Relaxed structures: I4/mmm Ca2ZnN2(001) on P-4m2 AlInP2(001) [zincblende (100)]

5 cells of Ca2ZnN2(001) on 4 of AlInP2(001), with [120] along [010]; the film is strained by +0.4% and +0.4% in the plane and −0.1% along its normal. The learned potential PET-MAD placed the film on the substrate, for up to three pairs of terminations. DFT then relaxed up to 6 Å on each side of the interface, with the rest of the substrate held and the rest of the film rigid, and the same atoms of each slab alone.

The interface (16 Al, 40 Ca, 16 In, 40 N, 32 P and 20 Zn atoms), relaxed in r2SCAN+rVV10:
164
Lattice="0 7.9992 0 -7.9992 0 0 0 0 60.48" pbc="T T F"
In -0.004 0.006 7.323
In -4.003 4.006 7.323
P -4.001 1.654 7.625
P -0.002 2.36 7.625
P -0.002 5.654 7.625
P -4.002 6.36 7.625
Al -6.001 2.001 8.986
Al -2.003 1.999 8.983
Al -6.002 5.999 8.983
Al -2.001 6 8.986
P -6.015 0.001 10.303
P -5.98 3.999 10.305
P -2.015 4.001 10.303
P -1.981 7.998 10.305
In -4 0 11.848
In 0 0 11.848
In -4 4 11.848
In 0 4 11.848
P -4 2 13.398
P 0 2 13.398
P -4 5.999 13.398
P 0 5.999 13.398
Al -5.999 2 14.692
Al -2 2 14.692
Al -5.999 5.999 14.692
Al -2 5.999 14.692
P -5.999 0 15.987
P -2 0 15.987
P -5.999 4 15.987
P -2 4 15.987
In -4 0 17.536
In 0 0 17.536
In -4 4 17.536
In 0 4 17.536
P -4 2 19.086
P 0 2 19.086
P -4 5.999 19.086
P 0 5.999 19.086
Al -5.999 2 20.38
Al -2 2 20.38
Al -5.999 5.999 20.38
Al -2 5.999 20.38
P -5.999 0 21.675
P -2 0 21.675
P -5.999 4 21.675
P -2 4 21.675
In -0.004 0.041 23.233
In -3.987 0.052 23.214
In -3.996 3.96 23.233
In -0.012 3.954 23.213
P -3.962 6.021 24.68
P -0.036 5.982 24.682
P -3.97 1.991 24.859
P -0.027 2.014 24.854
Al -5.997 6 25.873
Al -2.001 5.999 26.04
Al -6.001 2.006 26.126
Al -1.995 2.005 26.255
P -5.612 4.111 27.314
P -6.39 7.895 27.308
P -2.101 4.128 27.549
P -1.892 7.875 27.544
In -7.775 4.872 28.233
In -4.222 7.169 28.233
Ca -5.122 4.295 30.196
Ca -1.997 6.029 30.237
Ca -6.875 7.756 30.194
Ca -3.513 1.367 30.368
Ca -0.486 2.69 30.37
N -7.6 5.237 30.365
N -4.398 6.816 30.366
N -1.23 0.423 30.748
N -5.999 2.026 30.657
N -2.771 3.633 30.751
Zn -7.599 5.232 32.234
Zn -4.39 6.822 32.235
Zn -1.201 0.415 32.535
Zn -5.995 2.027 32.462
Zn -2.79 3.643 32.537
N -7.594 5.229 34.06
N -4.389 6.827 34.06
N -1.188 0.42 34.34
N -5.991 2.029 34.283
N -2.795 3.637 34.342
Ca -5.19 4.414 34.42
Ca -1.992 6.028 34.43
Ca -6.793 7.642 34.419
Ca -3.589 1.24 34.457
Ca -0.394 2.818 34.457
Ca -1.191 0.429 36.621
Ca -5.991 2.029 36.621
Ca -2.791 3.628 36.621
Ca -7.591 5.228 36.621
Ca -4.391 6.828 36.621
N -3.592 1.228 36.832
N -0.393 2.828 36.832
N -5.192 4.428 36.832
N -1.992 6.028 36.832
N -6.792 7.628 36.832
Zn -3.592 1.229 38.658
Zn -0.392 2.829 38.658
Zn -5.191 4.429 38.658
Zn -1.992 6.029 38.658
Zn -6.791 7.628 38.658
N -3.592 1.229 40.484
N -0.392 2.829 40.484
N -5.191 4.428 40.484
N -1.992 6.028 40.484
N -6.791 7.628 40.484
Ca -1.191 0.429 40.693
Ca -5.991 2.029 40.693
Ca -2.791 3.628 40.693
Ca -7.591 5.228 40.693
Ca -4.391 6.828 40.693
Ca -3.591 1.229 42.876
Ca -0.391 2.829 42.876
Ca -5.191 4.428 42.876
Ca -1.991 6.028 42.876
Ca -6.791 7.628 42.876
N -1.192 0.429 43.087
N -5.992 2.028 43.087
N -2.792 3.628 43.087
N -7.592 5.228 43.087
N -4.392 6.828 43.087
Zn -1.192 0.429 44.913
Zn -5.991 2.029 44.913
Zn -2.792 3.629 44.913
Zn -7.591 5.229 44.913
Zn -4.391 6.828 44.913
N -1.192 0.429 46.739
N -5.991 2.029 46.739
N -2.792 3.628 46.739
N -7.591 5.228 46.739
N -4.391 6.828 46.739
Ca -3.591 1.229 46.948
Ca -0.391 2.829 46.948
Ca -5.191 4.428 46.948
Ca -1.991 6.028 46.948
Ca -6.791 7.628 46.948
Ca -1.19 0.428 49.111
Ca -5.99 2.028 49.111
Ca -2.79 3.628 49.111
Ca -7.59 5.228 49.111
Ca -4.39 6.827 49.111
N -3.591 1.226 49.313
N -0.391 2.826 49.313
N -5.191 4.426 49.313
N -1.991 6.026 49.313
N -6.79 7.626 49.313
Zn -3.588 1.23 51.132
Zn -0.389 2.83 51.132
Zn -5.188 4.429 51.132
Zn -1.988 6.029 51.132
Zn -6.788 7.629 51.132
N -3.59 1.229 52.959
N -0.39 2.829 52.959
N -5.189 4.429 52.959
N -1.99 6.029 52.959
N -6.789 7.629 52.959
Ca -1.185 0.429 53.195
Ca -5.985 2.028 53.195
Ca -2.785 3.628 53.195
Ca -7.585 5.228 53.195
Ca -4.385 6.828 53.195

The strained slab of I4/mmm Ca2ZnN2(001) alone (40 Ca, 40 N and 20 Zn atoms), relaxed in r2SCAN+rVV10:
100
Lattice="0 7.9992 0 -7.9992 0 0 0 0 35.84" pbc="T T F"
Ca -3.582 1.233 6.525
Ca -0.382 2.832 6.525
Ca -5.182 4.432 6.525
Ca -1.982 6.032 6.525
Ca -6.782 7.632 6.525
N -1.185 0.433 6.731
N -5.984 2.033 6.731
N -2.785 3.633 6.731
N -7.584 5.233 6.731
N -4.384 6.833 6.731
Zn -1.182 0.432 8.557
Zn -5.982 2.032 8.556
Zn -2.782 3.632 8.556
Zn -7.582 5.232 8.556
Zn -4.382 6.832 8.556
N -1.181 0.431 10.377
N -5.981 2.031 10.377
N -2.781 3.631 10.377
N -7.58 5.231 10.377
N -4.381 6.831 10.377
Ca -3.581 1.232 10.59
Ca -0.381 2.832 10.59
Ca -5.181 4.431 10.59
Ca -1.981 6.031 10.59
Ca -6.781 7.631 10.59
Ca -1.181 0.432 12.757
Ca -5.98 2.032 12.757
Ca -2.781 3.632 12.757
Ca -7.58 5.232 12.757
Ca -4.381 6.831 12.757
N -3.582 1.232 12.968
N -0.382 2.832 12.968
N -5.182 4.431 12.968
N -1.982 6.031 12.968
N -6.782 7.631 12.968
Zn -3.581 1.232 14.794
Zn -0.382 2.832 14.794
Zn -5.181 4.432 14.794
Zn -1.981 6.032 14.794
Zn -6.781 7.632 14.794
N -3.581 1.232 16.62
N -0.382 2.832 16.62
N -5.181 4.431 16.62
N -1.981 6.031 16.62
N -6.781 7.631 16.62
Ca -1.181 0.432 16.829
Ca -5.98 2.032 16.829
Ca -2.781 3.632 16.829
Ca -7.58 5.232 16.829
Ca -4.381 6.831 16.829
Ca -3.581 1.232 19.012
Ca -0.381 2.832 19.012
Ca -5.181 4.432 19.012
Ca -1.981 6.032 19.012
Ca -6.78 7.631 19.012
N -1.182 0.432 19.223
N -5.982 2.032 19.223
N -2.782 3.631 19.223
N -7.582 5.231 19.223
N -4.382 6.831 19.223
Zn -1.181 0.432 21.049
Zn -5.981 2.032 21.049
Zn -2.781 3.632 21.049
Zn -7.581 5.232 21.049
Zn -4.381 6.832 21.049
N -1.181 0.432 22.875
N -5.981 2.032 22.875
N -2.781 3.632 22.875
N -7.581 5.231 22.875
N -4.381 6.831 22.875
Ca -3.581 1.232 23.084
Ca -0.381 2.832 23.084
Ca -5.181 4.432 23.084
Ca -1.981 6.032 23.084
Ca -6.78 7.631 23.084
Ca -1.18 0.431 25.247
Ca -5.979 2.031 25.247
Ca -2.78 3.631 25.247
Ca -7.579 5.231 25.247
Ca -4.38 6.83 25.247
N -3.58 1.23 25.449
N -0.381 2.829 25.449
N -5.18 4.429 25.449
N -1.981 6.029 25.449
N -6.78 7.629 25.449
Zn -3.578 1.233 27.268
Zn -0.378 2.833 27.268
Zn -5.178 4.433 27.268
Zn -1.978 6.032 27.268
Zn -6.778 7.632 27.268
N -3.579 1.233 29.095
N -0.38 2.833 29.095
N -5.179 4.432 29.095
N -1.979 6.032 29.095
N -6.779 7.632 29.095
Ca -1.175 0.432 29.331
Ca -5.974 2.032 29.331
Ca -2.775 3.631 29.331
Ca -7.574 5.231 29.331
Ca -4.375 6.831 29.331
